Relaxed surfaces of CaZrO3 (Pnma)

Miller indices refer to the conventional cell with roughly a = 5.8 Å, b = 8.0 Å, c = 5.6 Å. A slab's termination, or an adsorbate's site, needn't be the most stable one. Unless it was free, the lattice is the bulk crystal's, which may come from another functional.

A (010) slab (8 Ca, 24 O and 8 Zr atoms), relaxed in r2SCAN with the first 14 atoms held:
40
Lattice="5.5788 0 0 0 5.7707 0 0 0 29.5021" pbc="T T F"
O 1.102 1.155 13.061
O 1.687 4.041 13.061
Zr 2.789 0 13.52
Zr 0 2.885 13.52
O 3.892 1.73 13.979
O 4.477 4.616 13.979
Ca 5.502 0.298 15.523
O 0.601 2.645 15.523
Ca 2.866 3.183 15.523
O 2.188 5.53 15.523
O 3.892 1.73 17.067
O 4.477 4.616 17.067
Zr 2.789 0 17.526
Zr 0 2.885 17.526
O 0.547 2.581 7.55
O 2.243 5.467 7.55
Ca 0.137 0.356 7.727
Ca 2.652 3.241 7.727
O 3.842 1.763 9.053
O 4.527 4.648 9.053
Zr 2.807 0.015 9.479
Zr 5.561 2.901 9.479
O 1.041 1.07 9.906
O 1.749 3.955 9.906
O 3.384 0.241 11.522
Ca 2.726 2.584 11.538
O 4.984 3.126 11.522
Ca 0.063 5.47 11.538
O 1.115 1.168 18.013
O 1.675 4.054 18.013
O 3.413 0.212 19.541
O 4.956 3.098 19.541
Ca 2.639 2.627 19.665
Ca 0.151 5.512 19.665
O 1.208 1.306 21.098
O 1.581 4.192 21.098
Zr 5.454 2.866 21.455
Zr 2.914 5.751 21.455
O 3.877 1.746 21.903
O 4.492 4.632 21.903

A (001) slab (8 Ca, 24 O and 8 Zr atoms), relaxed in r2SCAN:
40
Lattice="5.7707 0 0 0 8.0131 0 0 0 25.5927" pbc="T T F"
O 4.86 0.059 7.786
O 4.86 3.948 7.786
O 2.603 6.01 7.981
Ca 0.245 6.01 8.306
Ca 0.182 2.003 8.504
O 2.572 2.003 8.572
Zr 3.114 4.077 8.62
Zr 3.114 7.943 8.62
O 1.167 4.364 9.731
O 1.167 7.655 9.731
O 3.876 4.371 10.418
O 3.876 7.649 10.418
O 5.432 2.003 10.736
Zr 5.77 0.01 11.356
Zr 5.77 3.997 11.356
Ca 2.522 6.01 11.366
Ca 3.151 2.003 11.534
O 0.163 6.01 11.962
O 1.635 0.501 12.532
O 1.635 3.505 12.532
O 4.52 0.501 13.061
O 4.52 3.505 13.061
O 3.048 6.01 13.631
Ca 0.266 2.003 14.058
Zr 2.884 0.01 14.237
Zr 2.884 3.997 14.237
Ca 5.407 6.01 14.226
O 2.546 2.003 14.857
O 0.991 4.371 15.175
O 0.991 7.649 15.175
O 4.052 4.364 15.862
O 4.052 7.655 15.862
O 5.457 2.003 17.021
Zr 0.228 4.077 16.973
Zr 0.228 7.943 16.973
Ca 3.067 2.003 17.088
Ca 3.13 6.01 17.286
O 5.488 6.01 17.612
O 1.974 0.059 17.807
O 1.974 3.948 17.807

A (100) slab (8 Ca, 24 O and 8 Zr atoms), relaxed in r2SCAN:
40
Lattice="5.5788 0 0 0 8.0131 0 0 0 25.9865" pbc="T T F"
O 3.732 4.143 7.802
O 3.732 7.876 7.802
O 0.559 6.01 8.306
Ca 2.938 2.003 8.461
Zr 5.421 4.111 8.742
Zr 5.421 7.909 8.742
O 5.26 2.003 8.784
Ca 2.745 6.01 8.76
O 1.721 0.422 9.787
O 1.721 3.584 9.787
O 4.575 4.447 10.494
O 4.575 7.572 10.494
Ca 0.116 2.003 11.224
O 2.192 6.01 11.277
Zr 2.744 4.017 11.508
Zr 2.744 8.002 11.508
O 3.401 2.003 11.697
Ca 5.512 6.01 11.963
O 1.127 0.457 12.707
O 1.127 3.55 12.707
O 3.916 4.463 13.28
O 3.916 7.557 13.28
Ca 2.722 2.003 14.024
O 0.612 6.01 14.29
Zr 5.533 0.011 14.479
Zr 5.533 3.996 14.479
O 4.981 2.003 14.709
Ca 2.905 6.01 14.762
O 1.785 0.441 15.493
O 1.785 3.566 15.493
O 4.511 4.429 16.199
O 4.511 7.591 16.199
Zr 2.632 0.104 17.244
Ca 5.535 2.003 17.227
Zr 2.632 3.902 17.244
O 2.47 6.01 17.203
Ca 0.149 6.01 17.525
O 3.349 2.003 17.681
O 0.943 0.137 18.184
O 0.943 3.87 18.184

A (121) slab (16 Ca, 48 O and 16 Zr atoms), relaxed in r2SCAN:
80
Lattice="8.0265 0 0 -0.2713 11.3384 0 0 0 25.9835" pbc="T T F"
O 1.332 11.061 7.7
O 5.832 3.244 7.805
O 5.978 8.924 7.837
O 1.764 5.068 7.974
O 3.967 6.774 8.139
Ca 3.987 4.385 8.483
O 4.116 0.881 8.746
Ca 7.784 4.327 8.665
Ca -0.057 9.675 8.731
Zr 1.994 1.205 8.791
Zr 2.027 6.815 8.804
Zr 5.83 7.267 8.828
Ca 4.125 9.936 8.811
Zr 6.041 1.628 8.852
O 0.097 2.029 8.949
O -0.082 7.069 8.99
O 2.164 8.878 9.604
O 5.727 5.305 9.808
O 6.277 11.013 9.764
O 2.742 3.049 9.985
O 5.272 8.258 10.439
O 1.774 0.328 10.564
O 2.358 6.091 10.612
O 5.822 2.414 10.66
O 0.086 4.269 11.018
Ca 3.846 1.442 11.45
Ca -0.019 1.626 11.44
O -0.077 9.215 11.414
Zr 2.125 4.194 11.547
Zr 1.925 9.796 11.47
Zr 5.997 9.965 11.514
O 3.932 10.459 11.535
Zr 6.093 4.334 11.588
Ca 0.268 6.904 11.67
Ca 4.163 6.91 11.933
O 4.098 4.402 12.223
O 6.359 6.103 12.641
O 1.752 2.511 12.686
O 2.378 8.184 12.682
O 6.808 0.16 12.764
O 1.49 5.491 13.22
O 6.546 3.139 13.297
O 5.649 8.805 13.301
O 1.667 10.886 13.342
O 4.2 1.248 13.76
Ca 3.863 10.079 14.051
Ca 7.759 10.085 14.314
Zr 2.205 1.317 14.395
Zr 6.173 1.456 14.436
O 4.095 6.53 14.448
Ca 0.29 4.024 14.544
Ca 4.451 4.208 14.534
Zr 2.029 7.024 14.469
Zr 6.102 7.193 14.513
O 0.077 7.774 14.569
O 0.186 1.381 14.966
O 2.475 3.237 15.323
O 6.524 5.322 15.419
O 5.668 10.898 15.371
O 2.755 8.731 15.545
O 5.556 2.601 15.998
O 2.57 0.345 16.175
O 1.749 5.975 16.22
O 5.862 8.111 16.379
O 0.174 3.621 17.035
O 0.082 9.92 16.993
Zr 2.257 4.023 17.132
Zr 6.304 4.445 17.193
O 4.182 4.769 17.238
Ca 3.901 7.053 17.172
Zr 2.196 9.722 17.155
Zr 6 10.174 17.18
Ca 0.514 1.323 17.318
Ca 0.057 7.314 17.252
Ca 4.311 1.265 17.501
O 4.059 10.215 17.845
O 6.534 0.583 18.009
O 2.048 8.065 18.147
O 2.466 2.407 18.179
O 6.694 5.927 18.283

A (101) slab (12 Ca, 36 O and 12 Zr atoms), relaxed in r2SCAN with the first 20 atoms held:
60
Lattice="8.0131 0 0 0 8.0265 0 0 0 25.909" pbc="T T F"
O 2.003 1.422 11.521
O 4.466 7.691 11.71
O 7.554 7.691 11.71
O 6.01 5.09 11.855
Zr 0 1.667 12.121
Zr 4.007 1.667 12.121
Zr 0 5.681 12.121
Zr 4.007 5.681 12.121
O 2.003 6.272 12.386
O 0.459 3.671 12.531
O 3.547 3.671 12.531
O 6.01 1.913 12.72
Ca 6.01 7.78 13.864
Ca 6.01 3.874 13.974
O 0.459 1.19 14.116
O 3.547 1.19 14.116
O 4.466 6.023 14.136
O 7.554 6.023 14.136
Ca 2.003 3.339 14.278
Ca 2.003 7.459 14.388
O 2.003 5.777 7.493
O 4.34 3.784 7.816
O 7.679 3.784 7.816
O 6.01 1.348 7.884
Zr 4.047 1.822 8.225
Zr 7.973 1.822 8.225
Zr 0.108 5.736 8.168
Zr 3.899 5.736 8.168
O 2.003 2.017 8.457
O 6.01 5.958 8.495
O 0.185 7.781 8.634
O 3.822 7.781 8.634
Ca 6.01 3.928 9.733
Ca 6.01 7.848 9.801
O 4.415 2.223 10.135
O 7.604 2.223 10.135
O 0.481 5.323 10.085
O 3.526 5.323 10.085
Ca 2.003 7.601 10.139
Ca 2.003 3.509 10.327
O 2.003 5.282 15.629
O 6.01 0.934 15.846
O 4.52 3.555 15.778
O 7.5 3.555 15.778
Zr 0.014 1.542 16.157
Zr 3.993 1.542 16.157
Zr 4.052 5.55 16.177
Zr 7.968 5.55 16.177
O 2.003 2.173 16.371
O 0.479 7.556 16.541
O 3.528 7.556 16.541
O 6.01 5.865 16.861
Ca 6.01 3.521 17.816
Ca 6.01 8.019 17.895
O 4.482 1.794 18.113
O 7.538 1.794 18.113
O 0.504 5.163 18.127
O 3.502 5.163 18.127
Ca 2.003 6.889 18.098
Ca 2.003 3.525 18.152
